Relaxed crystal structures

ThFeCo3B (P6/mmm), relaxed in r2SCAN:
{"group": "P6/mmm", "cell": {"a": 5.106, "c": 6.788}, "sites": [["Th", "1a", 0, 0, 0], ["Th", "1b", 0, 0, 0.5], ["Fe", "2c", "1/3", "2/3", 0], ["Co", "6i", 0.5, 0, 0.2902], ["B", "2d", "1/3", "2/3", 0.5]]}
